Relaxed surfaces of OTi2MoC2 (P63/mmc)

Miller indices refer to the conventional cell with roughly a = 3.0 Å, c = 15.2 Å. A slab's termination, or an adsorbate's site, needn't be the most stable one. Unless it was free, the lattice is the bulk crystal's, which may come from another functional.

A (0001) slab (4 C, 2 Mo, 2 O and 4 Ti atoms), relaxed in PBEsol with the first 4 atoms held:
12
Lattice="2.987 0 0 -1.4935 2.5868 0 0 0 28.6189" pbc="T T F"
C 1.493 0.862 12.451
Ti 0 1.725 13.67
O 0 0 14.949
Ti 1.493 0.862 16.227
O 0 0 7.643
Ti 0 1.725 8.564
C 1.493 0.862 9.86
Mo 0 0 11.146
C 0 1.725 17.444
Mo 0 0 18.733
C 0 1.725 20.078
Ti 1.493 0.862 21.148

A (10-10) slab (16 C, 8 Mo, 8 O and 16 Ti atoms), relaxed in PBEsol:
48
Lattice="2.987 0 0 0 15.1972 0 0 0 27.6339" pbc="T T F"
Mo 0 11.398 7.633
C 1.493 10.055 8.228
C 1.493 12.741 8.228
Ti 0 8.976 9.175
Ti 0 13.82 9.175
O 1.493 7.601 9.881
O 1.493 15.194 9.881
Mo 1.493 11.398 10.063
Ti 0 1.222 10.89
Ti 0 6.377 10.89
C 0 10.086 10.864
C 0 12.709 10.864
C 1.493 2.493 11.482
C 1.493 5.106 11.482
Ti 1.493 8.89 11.7
Ti 1.493 13.906 11.7
Mo 0 3.799 12.364
O 0 0.004 12.568
O 0 7.595 12.568
Mo 0 11.398 12.608
Ti 1.493 1.368 13.316
Ti 1.493 6.23 13.316
C 1.493 10.114 13.456
C 1.493 12.682 13.456
C 0 2.516 14.178
C 0 5.083 14.178
Ti 0 8.967 14.318
Ti 0 13.829 14.318
Mo 1.493 3.799 15.026
O 1.493 7.602 15.066
O 1.493 15.193 15.066
Mo 1.493 11.398 15.269
Ti 0 1.291 15.934
Ti 0 6.308 15.934
C 0 10.091 16.152
C 0 12.704 16.152
Ti 1.493 8.821 16.744
Ti 1.493 13.975 16.744
C 1.493 2.488 16.77
C 1.493 5.111 16.77
Mo 0 3.799 17.571
O 0 0.003 17.753
O 0 7.596 17.753
Ti 1.493 1.377 18.459
Ti 1.493 6.221 18.459
C 0 2.457 19.405
C 0 5.142 19.405
Mo 1.493 3.799 20
